Relaxed point defects in Ag2Mo2O7 (P21/c)

Each is one defect in a periodic cell, named by the atoms that it adds and removes. Nearby atoms may have rearranged, and its site needn't be the most stable one. Unless it was free, the lattice is the bulk crystal's, which may come from another functional.

O in place of one Mo atom (Ag24Mo23O85, charge -5, atomic moments summing to 0.9 μB), loosely relaxed in r2SCAN:
132
Lattice="-8.8825 0 7.4154 -9.4169 0 -7.3644 0 -13.1524 0" pbc="T T T"
Ag -9.865 -5.155 -6.66
Mo -9.674 -1.482 -6.525
O -9.256 -12.638 -6.439
O -10.173 -8.083 -6.159
O -7.762 -4.942 -5.585
Mo -6.945 -6.432 -5.09
O -11.264 -5.977 -4.792
O -9.806 -1.571 -4.762
Ag -10.367 -11.901 -4.549
O -6.861 -0.147 -4.514
Ag -7.578 -10.996 -4.433
Mo -10.288 -8.157 -4.418
O -12.07 -8.397 -4.175
O -8.553 -7.132 -4.188
O -5.975 -8.164 -4.092
O -9.58 -9.678 -4.006
Ag -8.091 -3.028 -3.948
Ag -13.469 -10.178 -3.512
O -5.816 -3.459 -3.52
O -11.934 -3.464 -3.442
O -7.111 -0.93 -3.448
O -12.979 -5.995 -3.055
O -9.44 -4.721 -3.115
Ag -11.286 -1.217 -2.963
O -14.47 -12.283 -2.856
O -6.865 -5.911 -2.932
Mo -11.202 -4.949 -2.912
Mo -5.059 -4.889 -2.86
O -8.724 -12.151 -2.805
Ag -5.043 -1.485 -2.669
O -11.608 -11.462 -2.616
O -5.588 -11.509 -2.525
O -10.295 -7.135 -2.49
O -4.241 -6.88 -2.202
Mo -14.568 -6.607 -2.208
Mo -8.446 -6.614 -2.133
O -9.061 -1.691 -1.927
O -2.942 -1.72 -1.946
O -15.13 -1.638 -1.902
O -13.959 -8.181 -1.723
O -7.85 -8.116 -1.521
Mo -8.386 -0.135 -1.528
Mo -2.356 -0.11 -1.512
Mo -14.617 -0.045 -1.341
O -11.377 -4.956 -1.172
O -12.575 -0.505 -1.195
O -5.216 -4.628 -1.127
O -6.524 -0.557 -1.043
Mo -11.766 -11.601 -0.878
Mo -5.718 -11.552 -0.792
O -14.521 -5.665 -0.76
O -2.163 -5.616 -0.82
O -3.973 -12.605 -0.652
O -16.164 -12.476 -0.742
O -1.526 -11.352 -0.689
Ag -11.636 -7.863 -0.711
O -8.506 -5.586 -0.725
O -10.02 -12.619 -0.637
O -13.519 -11.307 -0.63
Ag -5.619 -7.837 -0.65
O -7.485 -11.353 -0.549
Ag -15.128 -9.637 -0.434
O -11.045 -10.115 -0.281
O -5.011 -10.051 -0.247
Ag -15.546 -3.585 -0.171
O -17.366 -10.056 -0.052
Ag -9.577 -3.515 -0.136
Ag -3.326 -3.536 -0.077
Ag -2.675 -9.629 0.228
O -13.288 -3.146 0.181
Ag -8.801 -9.652 0.264
O -1.162 -2.924 0.306
O -7.251 -3.11 0.394
O -16.942 -1.981 0.506
O -10.854 -1.76 0.508
O -4.787 -1.814 0.591
O -8.308 -0.594 0.568
O -2.259 -0.573 0.618
O -14.215 -0.515 0.572
Ag -6.57 -5.343 0.729
Mo -12.686 -1.59 0.72
O -3.637 -7.544 0.811
Ag -12.634 -5.41 0.805
Mo -6.556 -1.573 0.827
O -9.821 -7.57 0.91
O -15.901 -7.411 0.898
O -12.996 -8.222 1.081
O -11.694 -12.523 1.176
O -5.634 -12.547 1.176
O -6.945 -8.306 1.239
Mo -9.925 -13.067 1.433
Mo -3.79 -13.067 1.456
O -10.409 -4.986 1.742
O -4.305 -5.021 1.66
O -14.602 -10.516 1.814
O -9.195 -11.562 1.986
O -3.189 -11.485 1.954
Mo -3.666 -6.54 2.227
Mo -9.855 -6.548 2.326
Mo -13.65 -9.129 2.441
O -12.74 -1.66 2.491
O -7.926 -6.087 2.572
O -14.133 -5.759 2.556
O -6.685 -1.508 2.579
O -9.849 -0.943 2.84
Ag -13.463 -12.438 2.931
O -3.753 -0.897 2.888
Mo -7.087 -8.206 2.982
O -5.248 -7.21 3.049
Ag -6.988 -11.952 3.155
O -11.343 -7.136 3.206
O -8.83 -8.458 3.265
Ag -10.897 -2.99 3.36
O -12.39 -9.771 3.469
O -6.351 -9.672 3.577
Ag -4.838 -2.919 3.624
Ag -10.217 -10.257 3.877
O -8.549 -3.476 3.854
O -6.077 -4.817 4.179
O -12.19 -4.668 4.25
O -11.381 -12.393 4.418
O -9.579 -6.011 4.378
Mo -7.894 -4.972 4.437
Ag -8.013 -1.225 4.45
O -8.436 -11.474 4.925
O -6.983 -7.145 4.874
Mo -11.316 -6.691 5.233
O -10.694 -8.219 5.792
O -9.419 -0.573 6.146
O -7.946 -4.852 6.183
Mo -8.587 -11.577 6.71
Ag -8.362 -7.771 6.701

Ag in place of one O atom (Ag25Mo24O83, charge +1), loosely relaxed in r2SCAN:
132
Lattice="-8.8825 0 7.4154 -9.4169 0 -7.3644 0 -13.1524 0" pbc="T T T"
Ag -9.899 -5.327 -6.663
Mo -9.806 -1.613 -6.623
O -10.234 -8.153 -6.256
O -8.886 -12.586 -6.22
O -7.645 -4.898 -5.696
Mo -7.038 -6.435 -5.154
O -11.297 -6.001 -4.855
O -9.948 -1.616 -4.874
Mo -10.363 -8.167 -4.517
O -7.057 -0.923 -4.46
Ag -10.355 -11.889 -4.322
O -12.131 -8.405 -4.254
O -8.617 -7.114 -4.337
O -6.109 -8.362 -4.159
O -9.641 -9.672 -4.023
Ag -8.16 -2.991 -3.847
Ag -13.548 -10.091 -3.563
Ag -7.373 -10.161 -3.486
O -11.932 -3.482 -3.438
O -5.858 -3.422 -3.375
O -12.979 -6.031 -3.059
O -9.447 -4.77 -3.139
O -6.925 -5.946 -3.046
Ag -11.296 -1.286 -2.986
Ag -5.183 -1.211 -2.956
O -8.512 -12.198 -2.864
Mo -11.233 -4.978 -2.905
Mo -5.131 -4.921 -2.889
O -14.501 -12.233 -2.846
O -10.329 -7.155 -2.584
O -5.551 -11.539 -2.45
O -4.238 -7.116 -2.504
O -11.597 -10.884 -2.23
Mo -14.542 -6.719 -2.199
Mo -8.495 -6.609 -2.217
O -15.082 -1.628 -2.004
O -9.114 -1.565 -1.976
O -2.986 -1.544 -2.023
O -13.908 -8.269 -1.701
O -7.876 -8.173 -1.728
Mo -14.539 -0.09 -1.442
Mo -8.472 -0.041 -1.434
Mo -2.33 -0.04 -1.446
Ag -11.428 -8.674 -1.285
O -11.357 -4.941 -1.171
O -5.279 -4.947 -1.147
O -6.64 -0.551 -1.115
O -12.603 -0.429 -1.107
O -14.509 -5.741 -0.775
O -8.497 -5.677 -0.76
O -2.37 -5.631 -0.768
Mo -11.898 -11.655 -0.701
Mo -5.701 -11.523 -0.703
Ag -5.645 -7.781 -0.691
O -16.081 -12.587 -0.597
O -10.066 -12.499 -0.584
O -3.891 -12.522 -0.565
O -7.482 -11.324 -0.483
O -1.343 -11.287 -0.455
O -13.591 -11.261 -0.397
O -5.007 -10.013 -0.21
Ag -15.596 -3.606 -0.17
Ag -9.538 -3.6 -0.174
Ag -3.436 -3.557 -0.168
O -17.132 -10.036 -0.139
Ag -8.855 -9.545 -0.109
Ag -2.694 -9.542 0.148
O -13.32 -3.106 0.136
O -1.106 -3.102 0.221
Ag -14.831 -9.485 0.29
O -7.243 -3.12 0.258
O -10.835 -1.857 0.544
O -4.768 -1.81 0.503
O -16.916 -1.824 0.555
O -8.345 -0.597 0.641
O -2.199 -0.593 0.637
Ag -12.688 -5.386 0.73
O -14.356 -0.612 0.656
O -3.742 -7.477 0.771
Ag -6.614 -5.348 0.754
Mo -12.61 -1.678 0.825
Mo -6.54 -1.616 0.755
O -9.882 -7.483 0.886
O -15.9 -7.44 0.85
O -5.594 -12.553 1.185
Ag -11.225 -9.773 1.185
O -6.996 -8.18 1.186
O -11.765 -12.721 1.305
O -13.074 -8.089 1.296
Mo -15.946 -13.099 1.528
Mo -3.77 -13.1 1.516
Mo -9.92 -0.022 1.566
O -4.356 -4.957 1.696
O -10.459 -4.928 1.732
O -15.323 -11.563 2.063
O -9.317 -11.63 2.113
O -3.084 -11.623 2.167
Mo -3.714 -6.499 2.201
Mo -9.835 -6.459 2.276
O -12.757 -1.874 2.542
O -6.672 -1.603 2.501
O -14.084 -5.959 2.634
O -7.987 -6 2.592
Mo -7.098 -8.201 2.927
O -3.792 -1 2.894
Ag -7.038 -11.95 3.023
Mo -13.234 -8.117 3.049
O -9.873 -1.016 2.98
Ag -13.1 -11.894 3.061
O -5.287 -7.194 3.06
O -11.409 -7.126 3.146
O -8.861 -8.411 3.218
O -6.394 -9.719 3.4
Ag -4.832 -3.071 3.406
O -12.493 -9.649 3.486
Ag -10.885 -3.053 3.59
Ag -10.125 -10.129 3.985
O -8.562 -3.461 4.008
O -6.094 -4.783 4.233
O -12.24 -4.724 4.298
O -9.679 -5.973 4.377
Ag -7.97 -1.231 4.45
Mo -7.86 -4.973 4.491
O -11.201 -12.162 4.573
O -6.973 -7.182 4.85
O -8.319 -11.503 4.964
Mo -11.263 -6.625 5.229
O -10.654 -8.171 5.748
O -7.981 -4.984 6.24
O -9.375 -0.548 6.288
Mo -8.462 -11.513 6.711
Ag -8.344 -7.801 6.66

Ag in place of one O atom (Ag25Mo24O83, charge +3), loosely relaxed in r2SCAN:
132
Lattice="-8.8825 0 7.4154 -9.4169 0 -7.3644 0 -13.1524 0" pbc="T T T"
Ag -9.911 -5.4 -6.66
Mo -9.859 -1.691 -6.519
O -8.943 -12.702 -6.143
O -10.258 -8.18 -6.144
O -7.657 -4.96 -5.672
Ag -7.767 -9.918 -5.108
Mo -7.03 -6.496 -5.146
O -11.292 -6.016 -4.801
O -10.009 -1.739 -4.778
Mo -10.419 -8.189 -4.396
O -7.074 -1.132 -4.434
Ag -10.373 -11.965 -4.305
O -6.031 -8.405 -4.308
O -8.596 -7.194 -4.285
O -12.173 -8.421 -4.167
Ag -8.101 -3.154 -3.97
O -9.7 -9.721 -3.919
Ag -13.496 -10.178 -3.471
O -11.929 -3.451 -3.406
O -5.814 -3.51 -3.317
O -9.44 -4.771 -3.141
O -13.005 -5.989 -3.047
O -6.906 -6.038 -3.037
Ag -5.162 -1.308 -2.99
O -8.628 -12.679 -2.854
Mo -11.237 -4.958 -2.908
Mo -5.097 -5.029 -2.889
Ag -11.358 -1.222 -2.936
O -14.588 -12.265 -2.836
Ag -6.677 -9.614 -2.565
O -4.202 -7.247 -2.558
O -10.349 -7.133 -2.54
O -11.714 -11.494 -2.408
O -5.495 -11.5 -2.406
Mo -14.581 -6.686 -2.202
Mo -8.519 -6.586 -2.184
O -15.177 -1.648 -1.982
O -2.959 -1.602 -2.013
O -13.927 -8.235 -1.711
O -7.98 -8.143 -1.568
Mo -2.234 -0.118 -1.478
Mo -14.576 -0.117 -1.425
Mo -8.269 -12.766 -1.191
O -11.355 -4.949 -1.167
O -6.677 -0.606 -1.156
O -5.24 -5.113 -1.14
O -12.711 -0.568 -1.108
Ag -11.664 -7.882 -0.752
O -2.351 -5.755 -0.781
O -14.57 -5.737 -0.758
O -8.495 -5.591 -0.771
Mo -11.864 -11.575 -0.669
O -10.024 -12.604 -0.588
O -3.867 -12.553 -0.61
Mo -5.462 -11.555 -0.645
O -7.509 -11.221 -0.572
Ag -5.54 -7.684 -0.598
O -16.136 -12.633 -0.528
O -1.375 -11.423 -0.431
O -13.622 -11.347 -0.405
Ag -15.645 -3.639 -0.186
Ag -3.443 -3.644 -0.198
O -11.094 -10.128 -0.094
O -4.861 -10.035 -0.134
Ag -9.572 -3.646 -0.059
O -17.219 -10.103 0.011
Ag -14.814 -9.478 0.078
O -13.335 -3.196 0.174
O -7.225 -3.189 0.192
Ag -2.556 -9.571 0.252
O -1.156 -3.161 0.276
Ag -8.866 -9.495 0.362
O -10.847 -1.875 0.474
O -4.763 -1.831 0.472
O -8.373 -0.721 0.543
O -16.968 -1.913 0.628
O -2.222 -0.671 0.647
Ag -12.696 -5.413 0.716
Mo -12.64 -1.722 0.747
Mo -6.545 -1.693 0.723
O -14.423 -0.714 0.667
O -15.952 -7.503 0.845
O -3.678 -7.519 0.824
O -9.861 -7.441 0.812
Ag -6.605 -5.353 0.78
O -5.657 -12.598 1.107
O -11.743 -12.68 1.226
O -6.925 -8.244 1.187
O -12.993 -8.134 1.16
Mo -9.947 -0.072 1.533
Mo -3.797 -0.051 1.511
Mo -15.986 -0.119 1.575
O -4.337 -4.969 1.681
O -10.464 -4.952 1.775
O -9.216 -11.727 2.046
O -3.191 -11.677 2.081
O -15.342 -11.757 2.176
Mo -3.713 -6.501 2.228
Mo -9.799 -6.49 2.255
O -12.745 -1.805 2.486
O -6.692 -1.684 2.458
O -14.08 -6.003 2.612
O -7.97 -6.031 2.567
Mo -13.099 -8.206 2.899
Mo -7.067 -8.239 2.94
O -9.894 -1.073 2.938
O -3.845 -1.032 2.923
Ag -13.105 -11.992 3.061
Ag -7.051 -11.984 3.091
O -11.38 -7.2 3.106
O -5.294 -7.188 3.058
O -8.844 -8.442 3.157
O -12.449 -9.751 3.34
O -6.369 -9.745 3.438
Ag -10.938 -3.106 3.544
Ag -4.861 -3.088 3.489
Ag -10.134 -10.177 3.921
O -8.613 -3.517 3.99
O -6.127 -4.806 4.246
O -12.21 -4.821 4.302
O -9.667 -6.057 4.362
Ag -7.971 -1.331 4.436
O -11.18 -12.254 4.536
Mo -7.901 -5.013 4.501
O -6.999 -7.204 4.839
O -8.34 -11.455 5.021
Mo -11.248 -6.735 5.213
O -10.614 -8.28 5.727
O -8.024 -5.003 6.246
O -9.336 -0.62 6.276
Ag -8.373 -7.856 6.676
Mo -8.475 -11.594 6.75

Ag in place of one O atom (Ag25Mo24O83, charge -1), loosely relaxed in r2SCAN:
132
Lattice="-8.8825 0 7.4154 -9.4169 0 -7.3644 0 -13.1524 0" pbc="T T T"
Ag -9.888 -5.292 -6.659
Mo -9.809 -1.604 -6.653
O -8.921 -12.599 -6.204
O -10.241 -8.196 -6.215
O -7.657 -4.883 -5.67
Mo -7.043 -6.411 -5.126
O -11.279 -6.03 -4.863
O -9.957 -1.657 -4.904
Mo -10.359 -8.174 -4.478
O -7.085 -0.954 -4.492
Ag -10.291 -11.911 -4.422
O -8.619 -7.117 -4.314
O -12.124 -8.424 -4.188
O -6.095 -8.37 -4.15
O -9.626 -9.664 -3.951
Ag -8.147 -3.006 -3.914
Ag -13.542 -10.104 -3.586
Ag -7.369 -10.191 -3.476
O -11.947 -3.52 -3.501
O -5.862 -3.42 -3.317
O -12.969 -6.041 -3.054
O -9.444 -4.763 -3.146
O -6.927 -5.971 -3.013
Ag -11.245 -1.332 -2.989
Ag -5.207 -1.18 -2.95
O -8.479 -12.281 -2.85
O -14.541 -12.123 -2.935
Mo -11.224 -4.988 -2.905
Mo -5.131 -4.921 -2.857
O -10.349 -7.118 -2.567
O -5.569 -11.554 -2.471
O -11.587 -11.339 -2.468
O -4.235 -7.136 -2.501
Mo -14.561 -6.695 -2.204
Mo -8.517 -6.614 -2.185
O -9.053 -1.682 -1.978
O -2.946 -1.527 -2.016
O -15.077 -1.446 -1.885
O -13.962 -8.246 -1.672
O -7.947 -8.188 -1.678
Mo -2.302 -0.002 -1.473
Mo -14.364 -12.952 -1.418
Ag -11.628 -8.782 -1.395
Mo -8.457 -0.131 -1.43
O -11.355 -4.887 -1.176
O -5.279 -4.977 -1.117
O -12.572 -0.65 -1.07
O -6.6 -0.591 -1.09
Mo -11.951 -11.868 -0.871
O -14.53 -5.694 -0.795
O -8.495 -5.647 -0.752
Mo -5.717 -11.535 -0.718
Ag -5.643 -7.799 -0.703
O -2.388 -5.653 -0.723
O -10.011 -12.618 -0.589
O -3.886 -12.509 -0.613
O -16.11 -12.519 -0.538
O -7.488 -11.348 -0.491
O -1.321 -11.33 -0.48
Ag -9.227 -9.822 -0.521
O -13.711 -11.316 -0.369
Ag -15.559 -3.426 -0.427
O -5.032 -10.017 -0.236
O -17.18 -9.976 -0.126
Ag -9.511 -3.584 -0.136
Ag -3.427 -3.547 -0.14
Ag -2.677 -9.615 0.2
O -1.11 -3.089 0.157
Ag -14.856 -9.501 0.314
O -13.329 -3.189 0.29
O -7.184 -3.144 0.337
O -16.928 -1.82 0.54
O -10.849 -1.911 0.631
O -4.715 -1.799 0.552
O -2.188 -0.571 0.624
Ag -12.672 -5.459 0.704
O -8.314 -0.65 0.658
O -14.34 -0.604 0.719
O -3.724 -7.551 0.812
Ag -6.604 -5.376 0.768
Mo -6.493 -1.622 0.805
O -15.892 -7.415 0.877
O -9.896 -7.358 0.86
Mo -12.633 -1.71 0.874
Ag -11.433 -9.849 1.026
O -5.593 -12.561 1.155
O -6.972 -8.044 1.177
O -11.735 -12.717 1.253
O -13.075 -7.951 1.304
Mo -15.945 -13.094 1.509
Mo -3.75 -13.055 1.484
O -4.329 -5.001 1.648
Mo -9.899 -0.026 1.553
O -10.484 -4.871 1.803
O -3.122 -11.505 1.995
O -15.357 -11.562 2.11
O -9.282 -11.633 2.075
Mo -3.701 -6.516 2.203
Mo -9.855 -6.428 2.284
O -6.619 -1.57 2.542
O -8.005 -5.953 2.622
O -12.768 -1.797 2.61
O -14.1 -5.932 2.677
Mo -7.112 -8.157 2.905
O -3.693 -0.861 2.923
Ag -7.052 -11.967 3.012
Ag -13.115 -11.924 3.023
Mo -13.222 -8.103 3.047
O -9.833 -0.984 2.993
O -5.284 -7.173 3.077
O -8.881 -8.367 3.181
O -11.403 -7.111 3.178
O -6.414 -9.689 3.32
O -12.467 -9.657 3.384
Ag -10.876 -3.01 3.624
Ag -10.11 -10.148 3.864
Ag -4.776 -2.854 3.918
O -8.554 -3.431 4.035
O -6.09 -4.762 4.225
O -12.241 -4.715 4.344
O -9.683 -5.949 4.436
O -11.2 -12.145 4.527
Mo -7.859 -4.948 4.496
Ag -7.82 -1.233 4.586
O -6.991 -7.165 4.839
O -8.306 -11.432 4.945
Mo -11.249 -6.627 5.258
O -10.653 -8.175 5.776
O -7.964 -4.98 6.251
O -9.361 -0.54 6.264
Mo -8.407 -11.494 6.691
Ag -8.352 -7.764 6.692

Ag in place of one O atom (Ag25Mo24O83, charge -3), loosely relaxed in r2SCAN:
132
Lattice="-8.8825 0 7.4154 -9.4169 0 -7.3644 0 -13.1524 0" pbc="T T T"
Mo -9.819 -1.712 -6.797
Ag -9.933 -5.308 -6.589
O -8.976 -12.73 -6.296
O -10.297 -8.175 -6.129
O -7.677 -5.038 -5.658
Mo -7.054 -6.585 -5.077
O -9.918 -1.985 -5.08
O -11.32 -6.001 -4.758
O -7.009 -1.17 -4.693
Mo -10.449 -8.156 -4.384
O -12.23 -8.395 -4.156
O -8.637 -7.187 -4.231
Ag -8.071 -3.225 -4.164
O -6.149 -8.404 -4.076
Ag -10.638 -11.779 -3.938
O -9.735 -9.669 -3.853
Ag -7.424 -10.24 -3.536
O -5.805 -3.484 -3.404
O -11.937 -3.436 -3.362
Ag -13.108 -10.265 -3.262
Ag -11.102 -1.202 -3.181
O -8.117 -12.408 -3.145
O -9.487 -4.786 -3.104
Ag -5.137 -1.235 -3.139
O -13.025 -5.991 -2.965
O -6.934 -6.007 -2.966
O -14.375 -12.001 -2.77
Mo -11.254 -4.953 -2.844
Mo -5.135 -4.98 -2.848
O -5.426 -11.645 -2.598
O -10.371 -7.113 -2.483
O -4.263 -7.137 -2.442
O -8.668 -2.005 -2.291
O -15.15 -1.424 -2.154
Mo -14.632 -6.64 -2.139
Mo -8.537 -6.645 -2.134
O -2.905 -1.62 -2.134
Mo -8.149 -0.408 -1.839
O -14.092 -8.173 -1.578
O -7.983 -8.207 -1.568
Mo -2.27 -0.074 -1.614
Mo -14.451 -13.141 -1.437
O -11.702 -9.74 -1.364
Ag -10.484 -12.45 -1.329
O -12.729 -0.644 -1.174
O -11.373 -4.939 -1.096
O -5.283 -4.932 -1.105
O -6.328 -0.687 -1.125
Mo -5.608 -11.585 -0.853
O -3.812 -12.587 -0.726
O -7.369 -11.428 -0.708
Ag -5.681 -7.863 -0.685
O -14.614 -5.652 -0.704
O -2.407 -5.686 -0.676
O -8.5 -5.627 -0.731
O -16.116 -12.53 -0.609
O -1.382 -11.386 -0.606
Ag -9.145 -9.995 -0.507
Ag -11.785 -7.624 -0.522
O -4.941 -10.044 -0.373
O -13.669 -11.327 -0.164
Ag -9.484 -3.567 -0.163
Ag -3.42 -3.59 -0.166
O -17.278 -10.047 -0.092
Ag -15.616 -3.616 -0.125
O -1.099 -3.152 -0.122
Mo -11.908 -10.802 0.066
Ag -2.664 -9.618 0.24
O -13.323 -3.16 0.186
Ag -14.993 -9.608 0.32
O -16.924 -1.873 0.32
O -10.848 -1.837 0.334
O -8.314 -0.655 0.264
O -7.187 -3.163 0.387
O -2.149 -0.693 0.519
O -4.674 -1.889 0.605
Mo -12.611 -1.64 0.644
O -14.409 -0.636 0.571
Mo -6.454 -1.608 0.694
O -9.899 -7.332 0.836
Ag -6.602 -5.403 0.774
O -15.958 -7.574 0.912
O -3.792 -7.5 0.858
Ag -12.75 -5.322 0.85
O -5.498 -12.545 1.053
O -11.595 -12.582 1.191
O -6.954 -8.017 1.224
O -11.011 -9.954 1.316
Mo -3.69 -13.088 1.387
O -13.146 -8.187 1.364
Mo -16.036 -0.016 1.432
Mo -9.749 -0.028 1.37
O -4.344 -4.961 1.758
O -3.034 -11.535 1.855
O -10.521 -4.894 1.86
O -8.96 -11.77 2.002
O -15.409 -11.678 2.07
Mo -9.883 -6.463 2.316
Mo -3.743 -6.515 2.279
O -12.703 -1.652 2.401
O -6.727 -1.343 2.416
O -8.051 -5.927 2.645
O -14.105 -6.021 2.684
O -9.774 -1.167 2.691
Ag -13.073 -11.918 2.898
O -3.688 -0.848 2.873
Ag -6.805 -11.954 3.046
Mo -7.124 -8.15 2.954
Mo -13.241 -8.185 3.111
O -5.331 -7.127 3.148
O -8.902 -8.341 3.185
O -11.437 -7.171 3.182
O -6.428 -9.665 3.378
Ag -10.963 -3.031 3.471
Ag -4.836 -2.911 3.512
Ag -10.141 -10.251 3.556
O -12.572 -9.675 3.658
O -8.644 -3.434 4.105
O -12.239 -4.774 4.347
O -6.157 -4.703 4.279
O -11.133 -12.275 4.353
Ag -7.96 -1.193 4.353
O -9.727 -5.975 4.454
Mo -7.925 -4.949 4.536
O -8.307 -11.39 4.899
O -7.058 -7.135 4.865
Mo -11.285 -6.645 5.293
O -10.678 -8.187 5.819
O -9.324 -0.547 6.108
O -8.029 -5.021 6.287
Mo -8.478 -11.543 6.625
Ag -8.415 -7.815 6.728

Ag in place of one O atom (Ag25Mo24O83, charge +2, atomic moments summing to 0.9 μB), loosely relaxed in r2SCAN:
132
Lattice="-8.8825 0 7.4154 -9.4169 0 -7.3644 0 -13.1524 0" pbc="T T T"
Ag -9.906 -5.4 -6.665
Mo -9.857 -1.696 -6.548
O -8.944 -12.702 -6.156
O -10.261 -8.178 -6.152
O -7.649 -4.95 -5.686
Mo -7.024 -6.486 -5.157
Ag -7.769 -9.905 -5.138
O -11.285 -6.009 -4.8
O -10 -1.768 -4.806
Mo -10.417 -8.182 -4.403
O -7.079 -1.126 -4.446
Ag -10.364 -11.961 -4.311
O -6.037 -8.382 -4.304
O -8.594 -7.18 -4.301
O -12.171 -8.412 -4.172
Ag -8.096 -3.139 -3.969
O -9.697 -9.711 -3.923
Ag -13.485 -10.184 -3.481
O -11.916 -3.448 -3.392
O -5.794 -3.477 -3.313
O -6.903 -6.007 -3.056
O -9.43 -4.764 -3.142
O -12.996 -5.985 -3.042
Ag -11.34 -1.204 -2.951
Ag -5.182 -1.238 -2.964
Mo -11.225 -4.956 -2.903
Mo -5.094 -5.005 -2.898
O -8.736 -12.807 -2.843
O -14.573 -12.26 -2.838
Ag -6.679 -9.717 -2.602
O -4.197 -7.235 -2.566
O -10.333 -7.136 -2.54
O -5.6 -11.643 -2.42
O -11.702 -11.466 -2.388
Mo -14.572 -6.683 -2.202
Mo -8.499 -6.593 -2.197
O -15.16 -1.648 -1.982
O -2.955 -1.614 -2.023
O -13.92 -8.233 -1.712
O -7.927 -8.148 -1.617
Mo -2.266 -0.113 -1.479
Mo -14.559 -0.114 -1.427
Mo -8.289 -12.793 -1.19
O -5.236 -5.1 -1.151
O -11.338 -4.953 -1.16
O -6.732 -0.665 -1.118
O -12.699 -0.564 -1.112
O -14.562 -5.734 -0.758
O -2.349 -5.743 -0.789
O -8.479 -5.611 -0.775
Mo -11.856 -11.573 -0.652
Ag -11.656 -7.88 -0.749
O -3.85 -12.582 -0.582
Mo -5.481 -11.539 -0.597
O -7.592 -11.212 -0.65
Ag -5.536 -7.733 -0.631
O -16.129 -12.636 -0.541
O -10.051 -12.613 -0.544
O -13.622 -11.359 -0.402
O -1.367 -11.409 -0.436
Ag -15.632 -3.623 -0.203
Ag -3.436 -3.629 -0.217
O -11.11 -10.118 -0.061
O -4.89 -10.018 -0.063
Ag -9.571 -3.643 -0.054
O -17.211 -10.109 -0.006
Ag -14.804 -9.486 0.076
Ag -2.574 -9.577 0.242
O -13.328 -3.192 0.162
O -7.27 -3.196 0.247
O -1.14 -3.171 0.236
Ag -8.856 -9.501 0.335
O -10.849 -1.875 0.492
O -4.786 -1.881 0.488
O -16.959 -1.906 0.604
O -8.376 -0.681 0.604
O -2.209 -0.688 0.648
Ag -12.687 -5.4 0.719
O -14.418 -0.715 0.662
O -15.948 -7.495 0.835
O -9.842 -7.451 0.81
O -3.679 -7.492 0.815
Ag -6.587 -5.366 0.76
Mo -12.638 -1.72 0.76
Mo -6.556 -1.702 0.758
O -5.635 -12.655 1.155
O -6.933 -8.219 1.186
O -12.996 -8.115 1.159
O -11.768 -12.683 1.253
Mo -3.783 -0.042 1.515
Mo -15.989 -0.119 1.558
Mo -9.959 -0.043 1.559
O -4.332 -4.956 1.687
O -10.458 -4.96 1.77
O -15.356 -11.75 2.144
O -9.25 -11.69 2.084
O -3.152 -11.681 2.105
Mo -3.709 -6.49 2.226
Mo -9.792 -6.496 2.254
O -12.755 -1.829 2.493
O -6.701 -1.681 2.496
O -14.076 -5.983 2.603
O -7.964 -6.026 2.569
Mo -13.11 -8.193 2.901
Mo -7.063 -8.233 2.937
O -3.831 -1.049 2.916
O -9.901 -1.065 2.951
Ag -13.145 -11.983 3.119
Ag -7.044 -11.991 3.077
O -11.371 -7.2 3.103
O -5.286 -7.182 3.057
O -8.838 -8.436 3.163
O -12.46 -9.736 3.339
O -6.36 -9.742 3.42
Ag -4.855 -3.078 3.493
Ag -10.932 -3.093 3.55
Ag -10.141 -10.174 3.916
O -8.603 -3.514 3.992
O -6.116 -4.805 4.245
O -12.204 -4.815 4.292
O -9.662 -6.051 4.359
O -11.174 -12.245 4.537
Mo -7.893 -5.01 4.497
Ag -7.981 -1.312 4.455
O -6.99 -7.203 4.839
O -8.335 -11.465 5.008
Mo -11.246 -6.726 5.207
O -10.614 -8.27 5.726
O -8.015 -5.008 6.242
O -9.34 -0.606 6.284
Mo -8.477 -11.604 6.738
Ag -8.371 -7.869 6.668
